Relaxed structures from a DFT study of interstitial O near the interface of SiO2 on Si3N4

They can include metastable forms and reference structures, such as a clean host or a free molecule. Learned potentials proposed many of the starting structures, and made any amorphous part.

A periodic cell (H11N81O76Si97, charge -2), relaxed in r2SCAN:
265
Lattice="11.3 0 0 0 11.3 0 0.0291 0.0511 25.4063" pbc="T T T"
O 6.307 10.154 0.171
N 1.812 6.522 0.343
Si 6.882 8.633 0.269
Si 3.228 9.757 0.338
O 10.501 10.614 0.348
O 9 5.884 0.411
N 10.726 7.892 0.399
Si 9.619 2.267 0.67
O 11.065 2.962 0.947
O 4.948 5.961 0.88
N 4.176 8.392 0.879
N 1.672 9.309 0.879
Si 1.146 2.039 1.029
Si 6.093 4.844 1.116
N 3.785 11.175 1.122
N 8.291 3.111 1.283
Si 3.468 3.855 1.306
Si 5.515 10.929 1.306
Si 10.023 6.648 1.391
N 6.263 1.064 1.629
O 2.544 2.567 1.665
N 5.072 3.539 1.745
N 9.258 0.891 1.853
Si 1.535 6.167 1.948
N 6.639 8 1.871
Si 10.618 11.149 1.891
N 11.217 5.538 1.993
Si 7.773 1.618 2.079
N 0.677 0.909 2.214
N 2.711 4.986 2.331
Si 5.039 8.444 2.405
N 7.1 5.306 2.459
Si 1.303 9.216 2.566
Si 5.514 2.185 2.728
Si 8.035 3.915 2.785
N 5.217 10.083 2.839
N 9.164 7.125 2.907
H 10.273 9.073 2.944
N 10.983 9.795 2.871
Si 3.763 11.04 2.899
Si 7.408 6.947 2.964
N 1.48 7.568 3.075
N 7.073 2.576 3.416
Si 10.987 4.633 3.43
H 3.641 6.897 3.479
N 2.384 10.202 3.512
N 4.306 1.288 3.643
N 0.881 3.446 3.744
N 9.496 3.866 3.714
N 4.407 7.509 3.716
Si 0.709 1.716 3.817
Si 2.386 4.262 3.838
H 9.711 1.822 4.039
N 10.468 1.304 4.454
Si 9.669 6.725 4.536
N 11.173 6.003 4.641
N 6.84 7.386 4.603
N 2.428 5.687 4.729
Si 1.348 6.934 4.709
N 1.951 1.158 4.909
N 3.435 3.538 4.988
Si 3.519 1.876 5.102
N 8.458 5.553 5.134
Si 1.89 10.728 5.088
H 7.412 2.466 5.187
Si 5.254 7.215 5.168
Si 9.042 4.007 5.43
N 0.325 10.414 5.661
Si 10.28 0.315 5.771
N 8.066 2.705 5.946
Si 7.801 6.841 5.935
N 9.279 7.779 5.856
Si 3.315 4.995 5.952
N 4.877 5.668 6.024
N 1.85 7.711 6.203
N 3.072 10.146 6.227
H 10.9 4.934 6.327
N 8.915 10.686 6.265
H 5.554 10.683 6.385
N 10.21 4.248 6.613
N 5.068 8.281 6.561
N 4.177 1.538 6.676
Si 3.353 8.526 6.787
Si 9.295 9.089 6.888
Si 4.286 11.132 6.949
N 10.734 0.852 7.307
N 2.277 5.166 7.358
Si 5.802 5.267 7.432
N 7.012 6.552 7.41
Si 0.36 10.642 7.363
Si 7.472 2.482 7.534
N 6.069 3.538 7.64
Si 1.824 6.791 7.721
N 7.697 9.162 7.743
Si 7.982 10.897 7.747
N 6.796 0.867 7.902
Si 6.329 8.136 7.856
N 10.76 9.293 7.934
N 1.633 0.206 8.135
Si 4.675 2.55 8.077
Si 10.258 3.776 8.214
N 0.591 3.144 8.263
N 3.164 7.68 8.309
Si 0.53 1.485 8.411
N 8.926 2.706 8.495
Si 1.956 4.059 8.615
N 4.22 10.839 8.676
N 4.905 5.533 8.843
N 3.264 3.084 8.865
N 0.575 6.948 8.911
Si 5.66 0.371 9.221
N 8.873 11.171 9.189
Si 0.247 8.606 9.272
Si 4.289 7.005 9.429
Si 2.598 10.959 9.422
N 10.214 4.852 9.545
N 5.605 8.142 9.456
Si 9.399 1.467 9.598
H 5.263 4.974 9.609
N 5.094 1.858 9.696
N 1.702 9.538 9.844
N 11.084 1.267 9.972
N 1.692 4.823 10.142
H 9.352 4.852 10.07
Si 0.234 5.734 10.172
N 6.459 10.647 10.277
Si 3.556 2.286 10.402
N 2.412 0.979 10.653
Si 8.039 11.18 10.679
N 10.898 8.698 10.846
Si 5.841 9.145 10.831
H 8.802 7.053 10.893
N 8.429 1.583 10.989
N 3.837 6.481 11.008
Si 2.904 5.007 11.34
Si 0.638 0.854 11.384
Si 1.165 9.208 11.443
N 3.638 3.456 11.689
Si 9.944 7.545 11.679
N 11.135 6.253 11.791
O 7.023 8.738 11.893
N 4.434 9.181 11.881
N 8.683 10.752 12.228
Si 3.74 7.634 12.286
N 0.947 10.665 12.264
N 2.01 7.994 12.356
Si 9.072 1.159 12.504
N 10.769 1.582 12.603
O 5.579 4.708 12.829
O 2.189 5.399 12.755
Si 1.114 6.606 12.906
Si 7.421 9.911 12.998
N 6.073 11.044 13.011
Si 4.525 3.505 13.223
N 9.522 8.184 13.188
Si 4.588 10.236 13.308
H 10.124 8.957 13.45
O 5.424 2.219 13.548
O 3.244 11.132 13.517
O 8.042 1.61 13.697
O 7.413 6.694 13.732
N 4.638 7.033 13.683
Si 5.972 5.924 13.824
Si 1.685 10.722 13.808
Si 6.502 1.111 13.957
Si 0.128 1.878 14.141
O 1.281 2.996 14.091
Si 8.363 7.864 14.407
O 0.781 6.88 14.469
O 0.85 0.506 14.626
O 3.628 3.713 14.585
N 7.528 9.375 14.63
O 1.544 9.378 14.651
N 4.818 9.508 14.87
O 10.337 2.293 15.228
O 6.128 5.111 15.221
Si 4.51 7.868 15.2
Si 2.264 3.252 15.384
Si 1.524 7.971 15.448
O 6.376 0.48 15.456
Si 6.25 10.138 15.644
O 3.045 7.527 15.749
O 9.167 7.55 15.718
O 2.407 1.823 16.195
O 1.555 4.362 16.349
O 5.645 7.341 16.253
Si 6.327 5.886 16.633
Si 10.314 2.063 16.839
O 10.522 5.739 16.827
O 0.868 8.162 16.878
O 8.787 1.698 17.126
O 7.84 5.956 17.142
Si 9.288 6.754 17.129
O 0.077 0.921 17.239
O 6.06 9.935 17.239
Si 1.685 0.827 17.343
Si 0.321 4.716 17.427
O 1.94 10.51 17.447
O 10.763 3.359 17.645
O 5.478 5.058 17.69
Si 1.254 9.155 18.138
O 9.389 7.762 18.316
O 4.742 2.714 18.351
Si 8.019 1.802 18.537
O 6.926 0.659 18.573
O 2.301 1.493 18.675
O 7.29 3.242 18.665
Si 5.801 3.883 18.747
Si 5.914 10.738 18.667
O 0.884 5.206 18.815
O 11.17 9.388 18.87
O 4.482 0.147 18.992
O 2.32 8.405 19.127
Si 3.832 1.64 19.169
O 9.114 1.462 19.663
Si 10.245 8.263 19.774
O 6.308 9.741 19.866
O 10.65 6.701 20.083
O 5.691 4.62 20.168
O 4.066 6.782 20.256
O 8.84 9.037 20.296
Si 0.457 5.456 20.438
Si 2.662 7.594 20.51
O 3.742 2.315 20.617
O 1.536 4.036 20.81
Si 7.548 9.677 20.932
Si 4.848 5.643 21.103
O 1.606 6.524 21.055
Si 9.047 0.977 21.211
O 11.096 8.849 21.208
O 10.51 4.617 21.332
Si 2.87 3.445 21.416
O 7.807 11.232 21.428
O 10.374 0.175 21.627
O 2.97 8.69 21.705
O 3.854 4.661 21.912
O 8.91 2.401 21.987
O 5.868 6.38 22.111
O 7.074 8.764 22.193
Si 10.992 10.083 22.18
Si 9.961 3.585 22.425
O 1.211 10.508 22.648
O 2.56 2.574 22.748
Si 6.79 7.38 22.957
Si 2.254 9.331 22.986
O 11.165 2.715 23.072
O 8.131 6.556 23.376
O 10.126 9.588 23.498
Si 1.32 2.982 23.647
O 9.211 4.268 23.731
O 1.369 4.655 23.837
O 1.349 8.214 23.781
O 3.682 6.578 24.031
O 3.327 9.845 24.117
Si 8.311 5.37 24.466
N 6.104 7.755 24.487
Si 2.525 5.53 24.559
H 9.52 1.788 24.728
O 1.491 1.914 24.884
O 6.877 4.819 25.064
Si 9.961 9.311 25.057
O 3.372 4.277 25.172
Si 4.674 7.187 25.19
Si 1.088 8.034 25.351
O 8.453 8.907 25.391

A periodic cell (H11N81O76Si97, charge -1, net moment 1 μB), relaxed in r2SCAN:
265
Lattice="11.3 0 0 0 11.3 0 0.0291 0.0511 25.4063" pbc="T T T"
O 6.287 10.14 0.136
Si 6.855 8.616 0.231
N 1.779 6.461 0.338
Si 3.192 9.726 0.295
O 10.488 10.577 0.313
O 8.901 5.952 0.397
N 10.697 7.855 0.417
Si 9.6 2.232 0.655
N 4.168 8.372 0.817
O 11.076 2.889 0.878
O 4.945 5.956 0.856
N 1.653 9.259 0.866
Si 1.154 1.974 1.037
Si 6.062 4.819 1.135
N 3.757 11.142 1.083
N 8.297 3.092 1.298
Si 3.448 3.814 1.335
Si 5.493 10.913 1.275
Si 9.976 6.618 1.4
N 6.246 1.045 1.613
O 2.53 2.526 1.699
N 9.239 0.85 1.831
N 5.051 3.519 1.774
N 6.62 7.967 1.829
Si 10.596 11.112 1.875
N 11.169 5.493 1.983
Si 1.495 6.121 1.95
Si 7.76 1.591 2.075
N 0.659 0.862 2.214
N 2.679 4.953 2.336
Si 5.018 8.414 2.366
N 7.081 5.279 2.466
Si 1.285 9.18 2.561
Si 5.502 2.151 2.736
Si 8.019 3.887 2.802
N 10.962 9.756 2.849
N 5.194 10.054 2.797
N 9.139 7.109 2.907
H 10.252 9.035 2.936
Si 3.741 11.009 2.876
Si 7.385 6.929 2.954
N 1.456 7.531 3.068
N 7.062 2.538 3.419
Si 10.961 4.603 3.44
H 3.625 6.872 3.462
N 2.369 10.167 3.5
N 4.291 1.25 3.635
N 0.856 3.414 3.744
N 9.476 3.837 3.734
N 4.397 7.481 3.687
Si 0.693 1.682 3.818
Si 2.361 4.232 3.85
H 9.702 1.828 4.076
N 10.452 1.267 4.445
Si 9.652 6.707 4.535
N 11.155 5.981 4.633
N 6.824 7.379 4.589
N 2.411 5.66 4.733
Si 1.335 6.909 4.715
N 1.942 1.127 4.899
N 3.417 3.51 4.99
Si 3.508 1.846 5.099
N 8.437 5.54 5.126
Si 1.885 10.698 5.084
H 7.421 2.44 5.2
Si 5.239 7.199 5.154
Si 9.03 4.003 5.453
N 0.322 10.385 5.663
Si 10.279 0.289 5.772
Si 7.785 6.834 5.926
N 9.27 7.762 5.854
N 8.073 2.685 5.957
Si 3.306 4.974 5.955
N 4.868 5.65 6.015
N 1.844 7.688 6.208
N 3.074 10.126 6.221
N 8.918 10.661 6.269
H 10.861 4.971 6.363
H 5.56 10.66 6.383
N 10.181 4.276 6.649
N 5.062 8.262 6.555
N 4.179 1.514 6.668
Si 3.35 8.508 6.791
Si 9.297 9.066 6.896
Si 4.291 11.11 6.944
N 10.74 0.836 7.302
N 2.277 5.154 7.367
Si 5.794 5.254 7.427
N 7.003 6.539 7.402
Si 0.362 10.622 7.368
Si 7.476 2.469 7.545
N 6.07 3.526 7.637
Si 1.824 6.777 7.736
N 7.698 9.145 7.748
Si 7.987 10.88 7.746
N 6.803 0.85 7.904
Si 6.328 8.121 7.854
N 10.764 9.272 7.95
N 1.64 0.191 8.132
Si 4.681 2.529 8.067
Si 10.258 3.775 8.242
N 0.593 3.139 8.268
N 3.166 7.67 8.319
Si 0.537 1.474 8.401
N 8.931 2.696 8.508
Si 1.964 4.046 8.625
N 4.229 10.82 8.674
N 4.902 5.524 8.843
N 3.273 3.069 8.858
N 0.583 6.934 8.94
Si 5.672 0.349 9.223
N 8.883 11.154 9.185
Si 0.248 8.592 9.299
Si 4.299 6.999 9.438
Si 2.609 10.95 9.419
N 5.618 8.132 9.462
Si 9.413 1.448 9.596
N 10.23 4.833 9.591
H 5.268 4.962 9.605
N 5.109 1.84 9.687
N 1.708 9.531 9.855
N 11.099 1.247 9.964
H 9.373 4.828 10.125
N 1.718 4.81 10.161
Si 0.254 5.721 10.206
N 6.475 10.63 10.288
Si 3.584 2.284 10.396
N 2.431 0.981 10.651
Si 8.06 11.159 10.678
Si 5.874 9.123 10.843
N 10.919 8.678 10.889
N 8.449 1.558 10.994
N 3.875 6.481 11.03
H 8.815 7.041 11.025
Si 2.94 5.009 11.346
Si 0.669 0.846 11.367
Si 1.196 9.198 11.459
N 3.721 3.477 11.669
N 11.175 6.239 11.837
Si 9.986 7.534 11.763
O 7.054 8.716 11.918
N 4.475 9.169 11.906
N 8.727 10.721 12.22
Si 3.782 7.626 12.316
N 0.987 10.665 12.267
N 2.052 7.99 12.377
Si 9.116 1.131 12.495
N 10.806 1.571 12.585
O 2.242 5.396 12.774
O 5.687 4.746 12.883
Si 1.166 6.602 12.933
Si 7.464 9.902 13.004
N 6.123 11.037 13.023
Si 4.623 3.527 13.185
N 9.624 8.165 13.308
Si 4.632 10.243 13.31
O 5.511 2.233 13.498
H 10.209 8.97 13.515
O 3.3 11.158 13.508
O 8.107 1.581 13.705
N 4.68 7.036 13.743
Si 1.741 10.752 13.794
Si 6.557 1.116 13.947
Si 6.045 5.952 13.906
O 7.492 6.741 13.887
O 1.315 3.015 14.041
Si 0.165 1.892 14.111
O 3.71 3.714 14.533
O 0.852 6.898 14.502
Si 8.449 7.925 14.533
O 0.91 0.537 14.619
O 1.614 9.412 14.647
N 7.589 9.422 14.658
N 4.861 9.534 14.885
O 10.352 2.296 15.187
Si 4.547 7.901 15.242
Si 2.326 3.305 15.3
O 6.214 5.145 15.314
O 6.403 0.518 15.461
Si 1.567 8.02 15.456
Si 6.293 10.175 15.638
O 3.081 7.602 15.838
O 9.189 7.733 15.939
O 2.426 1.905 16.173
O 1.678 4.494 16.199
O 5.703 7.4 16.293
Si 6.404 5.966 16.701
Si 10.373 2.122 16.8
O 10.623 5.796 16.814
O 0.821 8.283 16.848
O 0.078 0.922 17.193
O 8.847 1.859 17.191
Si 9.4 6.759 17.228
O 6.132 9.958 17.243
Si 1.691 0.914 17.296
Si 0.5 4.781 17.337
O 7.914 6.062 17.276
O 1.999 10.596 17.416
O 11.01 3.386 17.515
O 5.538 5.194 17.779
Si 1.216 9.304 18.065
O 4.685 2.846 18.308
O 6.941 0.709 18.561
Si 8.021 1.877 18.569
O 9.691 7.598 18.587
Si 5.873 10.831 18.601
O 2.257 1.593 18.65
O 7.253 3.29 18.717
O 1.189 5.274 18.681
O 11.097 9.778 18.699
O 4.433 0.25 18.762
Si 5.778 3.954 18.772
Si 3.807 1.718 19.078
O 2.076 8.47 19.168
O 10.352 5.072 19.544
Si 10.001 8.893 19.513
O 9.06 1.505 19.738
O 8.569 9.59 19.786
O 6.053 9.909 19.928
O 5.617 4.624 20.222
O 3.776 6.615 20.161
Si 0.505 5.062 20.325
Si 2.408 7.471 20.431
O 3.812 2.244 20.597
O 1.571 3.812 20.657
O 1.199 6.491 20.874
Si 7.377 9.846 20.865
O 10.638 8.797 21.019
Si 4.699 5.64 21.078
Si 8.963 1.018 21.278
Si 2.895 3.318 21.402
O 7.674 11.321 21.525
O 10.243 0.098 21.636
O 10.697 4.655 21.688
O 2.825 8.448 21.692
O 3.748 4.62 21.913
O 5.682 6.527 22.001
O 7.234 8.677 21.994
O 8.919 2.423 22.077
Si 10.839 9.984 22.128
O 1.11 10.291 22.403
Si 9.998 3.55 22.602
O 2.521 2.454 22.704
Si 6.753 7.367 22.86
Si 2.167 9.194 22.945
O 11.161 2.584 23.193
O 8.01 6.411 23.274
O 10.11 9.453 23.474
Si 1.345 2.881 23.689
O 1.405 4.553 23.832
O 1.251 8.138 23.781
O 9.222 4.219 23.884
O 3.653 6.524 24.018
O 3.211 9.801 24.053
N 6.083 7.77 24.398
Si 8.245 5.339 24.484
Si 2.519 5.465 24.578
H 9.44 1.736 24.728
O 1.585 1.821 24.91
O 6.827 4.764 25.074
Si 4.67 7.16 25.143
Si 9.944 9.26 25.062
O 3.382 4.23 25.195
O 8.423 8.887 25.336
Si 1.055 7.975 25.367

A periodic cell (H11N81O76Si97, charge -2), relaxed in r2SCAN:
265
Lattice="11.3 0 0 0 11.3 0 0.0291 0.0511 25.4063" pbc="T T T"
O 6.283 10.18 0.137
Si 6.86 8.661 0.247
N 1.768 6.506 0.344
Si 3.187 9.751 0.284
O 10.496 10.629 0.315
O 8.869 6.044 0.414
N 10.683 7.904 0.413
Si 9.607 2.279 0.691
O 4.956 5.986 0.84
N 4.171 8.406 0.82
O 11.075 2.949 0.92
N 1.651 9.291 0.868
Si 1.145 2.022 1.067
Si 6.074 4.852 1.136
N 3.752 11.171 1.069
N 8.29 3.132 1.307
Si 3.447 3.855 1.341
Si 5.485 10.951 1.274
Si 9.97 6.673 1.419
N 6.242 1.083 1.609
O 2.542 2.556 1.691
N 9.238 0.89 1.84
N 5.053 3.556 1.765
N 6.624 8.004 1.84
Si 10.599 11.148 1.886
N 11.161 5.534 1.982
Si 1.49 6.16 1.962
Si 7.753 1.629 2.082
N 0.658 0.897 2.228
N 2.669 4.984 2.339
Si 5.02 8.449 2.38
N 7.083 5.313 2.47
Si 1.287 9.21 2.571
Si 5.495 2.186 2.737
Si 8.018 3.921 2.823
N 10.962 9.787 2.846
N 5.191 10.093 2.792
N 9.141 7.143 2.926
Si 3.734 11.044 2.872
Si 7.387 6.962 2.972
H 10.249 9.076 2.97
N 1.459 7.561 3.081
N 7.053 2.571 3.424
Si 10.965 4.626 3.441
H 3.618 6.925 3.484
N 2.371 10.198 3.497
N 4.285 1.283 3.624
N 0.864 3.436 3.742
N 9.485 3.851 3.736
N 4.413 7.507 3.698
Si 0.698 1.702 3.848
Si 2.367 4.257 3.862
H 9.704 1.824 4.121
N 10.466 1.272 4.477
N 11.167 5.995 4.631
Si 9.661 6.718 4.554
N 6.833 7.386 4.603
N 2.43 5.684 4.739
Si 1.346 6.928 4.741
N 1.953 1.139 4.911
N 3.42 3.525 4.995
Si 3.519 1.861 5.115
N 8.45 5.543 5.137
Si 1.903 10.707 5.104
H 7.419 2.457 5.239
Si 5.248 7.208 5.178
Si 9.051 4.007 5.471
N 0.344 10.375 5.674
Si 10.309 0.285 5.81
Si 7.795 6.837 5.945
N 9.279 7.764 5.863
N 8.096 2.69 5.974
Si 3.314 4.989 5.975
N 4.883 5.65 6.026
N 1.853 7.695 6.232
N 3.109 10.12 6.203
N 8.942 10.66 6.284
H 10.897 4.956 6.387
H 5.588 10.665 6.364
N 5.075 8.263 6.573
N 4.21 1.512 6.661
N 10.217 4.254 6.653
Si 3.365 8.509 6.818
Si 9.312 9.064 6.917
Si 4.323 11.103 6.944
N 10.786 0.814 7.335
N 2.282 5.154 7.374
N 7.015 6.536 7.413
Si 0.388 10.588 7.393
Si 5.809 5.249 7.45
Si 7.515 2.455 7.576
N 6.105 3.522 7.651
N 7.711 9.137 7.746
Si 1.831 6.779 7.771
Si 8.011 10.872 7.769
N 6.831 0.84 7.905
Si 6.342 8.119 7.885
N 10.77 9.247 7.959
N 1.689 0.142 8.127
Si 4.716 2.517 8.078
Si 10.302 3.734 8.25
N 0.637 3.102 8.274
N 3.182 7.669 8.338
Si 0.603 1.436 8.44
N 8.983 2.648 8.521
Si 1.995 4.036 8.642
N 4.263 10.79 8.666
N 3.308 3.057 8.854
N 4.912 5.524 8.859
N 0.578 6.921 8.951
Si 5.706 0.321 9.231
N 8.918 11.125 9.194
Si 0.218 8.572 9.342
Si 2.635 10.897 9.439
Si 4.317 7.001 9.478
N 5.641 8.128 9.481
Si 9.49 1.396 9.617
N 10.257 4.807 9.577
H 5.259 4.948 9.619
N 5.141 1.817 9.676
N 1.667 9.512 9.877
N 11.177 1.182 9.998
H 9.441 4.717 10.167
N 1.757 4.813 10.16
Si 0.27 5.697 10.222
N 6.527 10.61 10.28
Si 3.624 2.267 10.402
N 2.482 0.948 10.63
Si 8.114 11.128 10.71
N 10.87 8.642 10.931
Si 5.89 9.124 10.878
N 8.56 1.515 11.027
N 3.893 6.507 11.064
H 8.772 7.011 11.096
Si 0.773 0.749 11.413
Si 2.985 5.007 11.364
Si 1.161 9.136 11.5
N 3.791 3.472 11.644
N 11.149 6.166 11.834
Si 9.96 7.46 11.832
O 7.075 8.717 11.943
N 4.469 9.23 11.884
N 8.823 10.655 12.222
Si 3.699 7.706 12.332
N 1.957 7.871 12.315
N 1.175 10.584 12.33
Si 9.246 1.055 12.52
N 10.949 1.415 12.641
O 2.236 5.299 12.776
Si 1.138 6.488 12.965
Si 7.549 9.88 13.039
N 6.265 11.069 12.984
O 5.48 4.88 13.109
Si 4.632 3.49 13.217
O 3.505 0.128 13.323
Si 4.731 10.358 13.28
O 5.73 2.33 13.401
N 9.586 7.966 13.431
O 8.242 1.576 13.689
N 4.42 7.235 13.815
Si 2.116 10.659 13.797
Si 6.681 1.152 13.91
O 7.252 6.797 13.903
H 10.367 8.45 13.871
Si 5.742 6.163 14.072
Si 0.292 1.624 14.211
O 1.132 2.99 14.245
O 3.678 3.377 14.502
O 0.689 6.664 14.491
O 2.555 9.267 14.46
Si 8.32 7.823 14.593
O 1.226 0.372 14.687
N 7.643 9.415 14.703
N 4.898 9.728 14.869
O 10.341 1.617 15.219
Si 3.94 8.27 15.21
Si 2.27 3.46 15.343
O 6.525 0.575 15.429
O 5.892 5.561 15.571
Si 6.332 10.223 15.629
O 2.031 4.928 15.877
Si 1.4 6.679 16.008
O 2.915 7.251 15.999
O 8.915 7.437 16.051
O 2.235 2.164 16.421
O 5.13 7.852 16.426
O 0.853 8.355 16.551
Si 10.298 2.136 16.733
O 10.848 3.644 16.72
Si 5.728 6.456 16.914
O 8.786 2.04 17.241
O 0.407 6.137 17.213
O 6.265 10.098 17.263
O 1.847 10.733 17.414
Si 1.605 1.062 17.479
O 11.3 1.244 17.617
Si 8.665 6.88 17.556
Si 10.785 4.937 17.664
O 9.23 5.381 17.655
O 7.074 6.836 17.769
Si 1.129 9.284 17.802
O 5.022 5.366 17.869
O 4.572 2.918 18.362
O 11.013 9.734 18.534
Si 7.9 2.101 18.569
O 7.091 3.506 18.559
Si 5.898 10.928 18.595
O 6.874 0.891 18.657
Si 5.594 4.125 18.714
O 4.428 0.286 18.762
O 9.406 7.685 18.77
O 2.249 1.579 18.882
O 1.98 8.466 19.023
Si 3.818 1.735 19.159
O 11.186 4.527 19.166
Si 9.944 9.028 19.493
O 8.896 1.817 19.823
O 8.597 9.862 19.84
O 6.06 10.004 19.939
O 5.606 4.737 20.216
O 3.684 6.652 20.206
Si 2.309 7.537 20.306
Si 0.523 4.93 20.568
O 1.102 6.458 20.624
O 3.943 2.254 20.699
O 1.742 3.883 20.792
Si 7.364 9.983 20.889
O 10.648 8.948 20.986
Si 4.701 5.742 21.089
Si 8.877 1.152 21.297
Si 3.077 3.339 21.52
O 7.604 0.155 21.588
O 10.183 0.234 21.618
O 10.596 4.679 21.634
O 2.622 8.489 21.619
O 3.874 4.673 22.014
O 5.675 6.68 21.969
O 7.264 8.786 22.01
Si 10.794 10.12 22.115
O 8.87 2.494 22.216
O 1.058 10.405 22.462
Si 9.979 3.59 22.665
O 2.624 2.501 22.811
Si 6.765 7.467 22.851
Si 2.089 9.245 22.927
O 11.22 2.668 23.13
O 8.002 6.467 23.258
O 10.068 9.551 23.46
Si 1.384 2.94 23.711
O 1.417 4.623 23.803
O 1.195 8.179 23.777
O 9.294 4.343 23.93
O 3.652 6.584 24.023
O 3.18 9.797 24.031
N 6.097 7.82 24.403
Si 8.242 5.425 24.496
Si 2.523 5.526 24.589
H 9.482 1.81 24.745
O 1.537 1.87 24.927
O 6.841 4.804 25.067
Si 4.683 7.206 25.145
Si 9.94 9.322 25.052
O 3.361 4.273 25.199
O 8.423 8.95 25.344
Si 1.039 8.018 25.371
